Relaxed surfaces of Tl6Cd2Cl7Br3 (Pm)

Miller indices refer to the conventional cell with roughly a = 9.1 Å, b = 4.0 Å, c = 15.1 Å, beta = 97.5°. A slab's termination, or an adsorbate's site, needn't be the most stable one. Unless it was free, the lattice is the bulk crystal's, which may come from another functional.

A (10-3) slab (9 Br, 6 Cd, 21 Cl and 18 Tl atoms), relaxed in r2SCAN+rVV10 with the first 25 atoms held:
54
Lattice="4.0349 0 0 0 29.5669 0 0 0 28.8434" pbc="T T F"
Tl 2.017 25.45 11.503
Tl 0 9.742 11.886
Br 0 22.992 11.917
Br 0 28.089 12.361
Cl 0 12.798 12.792
Tl 0 1.659 12.895
Cl 2.017 15.706 12.886
Cl 0 18.996 13.037
Cl 2.017 4.269 14.107
Cl 0 7.527 14.245
Tl 2.017 21.794 14.258
Cl 2.017 10.434 14.359
Br 2.017 24.904 14.822
Cl 2.017 0.397 15.184
Tl 2.017 13.461 15.264
Cd 2.017 6.354 15.533
Tl 0 27.668 15.631
Tl 2.017 18.29 15.807
Cd 0 9.729 15.929
Tl 0 2.582 16.189
Br 0 15.832 16.22
Br 0 20.928 16.664
Cl 0 5.638 17.095
Cl 2.017 8.545 17.189
Cl 0 11.835 17.34
Tl 2.017 2.876 7.372
Br 0 0.35 7.552
Br 0 5.222 8.232
Tl 0 8.16 8.68
Tl 2.017 28.879 9.603
Cl 0 14.665 9.938
Cl 2.017 11.216 9.99
Cl 2.017 17.693 10.039
Br 2.017 2.312 10.499
Cl 2.017 7.391 10.759
Tl 2.017 20.403 11.116
Cd 2.017 13.437 11.166
Tl 0 5.05 11.395
Cd 0 16.791 11.511
Tl 0 24.106 17.262
Tl 2.017 14.976 18.473
Cl 2.017 3.134 18.611
Cl 0 0.092 18.689
Cl 2.017 26.407 18.759
Br 2.017 17.969 18.956
Cl 2.017 22.802 19.445
Tl 2.017 6.027 19.694
Tl 0 20.361 19.696
Cd 0 2.325 20.217
Cd 2.017 28.586 20.179
Tl 0 24.911 20.682
Cl 0 4.565 21.349
Cl 2.017 1.247 21.552
Cl 0 27.756 21.654

A (10-2) slab (6 Br, 4 Cd, 14 Cl and 12 Tl atoms), relaxed in r2SCAN+rVV10 with the first 16 atoms held:
36
Lattice="4.0349 0 0 0 22.8162 0 0 0 23.6282" pbc="T T F"
Cl 0 3.987 9.924
Cl 2.017 15.163 9.963
Cl 2.017 0.727 10.396
Tl 0 17.498 10.538
Tl 2.017 6.965 10.595
Br 2.017 10.126 10.562
Tl 0 12.992 10.836
Cl 0 20.67 10.852
Tl 2.017 3.816 12.777
Cl 2.017 18.645 12.837
Br 0 6.569 13.121
Tl 0 9.75 13.054
Tl 2.017 21.788 13.155
Cl 0 15.768 13.273
Br 0 1.481 13.647
Cl 2.017 12.542 13.752
Cl 2.017 2.122 7.221
Tl 2.017 10.153 7.447
Tl 2.017 5.02 7.732
Br 0 12.608 7.708
Tl 0 15.655 7.694
Cl 0 21.954 7.699
Br 0 7.621 8.098
Cl 2.017 18.585 8.341
Cd 0 1.545 8.838
Cd 2.017 21.002 9.142
Cd 0 18.321 14.552
Cd 2.017 14.952 14.853
Cl 0 20.73 15.32
Cl 2.017 9.027 15.458
Br 2.017 4.171 15.931
Tl 2.017 1.15 16.015
Tl 0 11.442 15.977
Cl 2.017 17.349 15.983
Tl 0 6.659 16.193
Cl 0 14.363 16.46
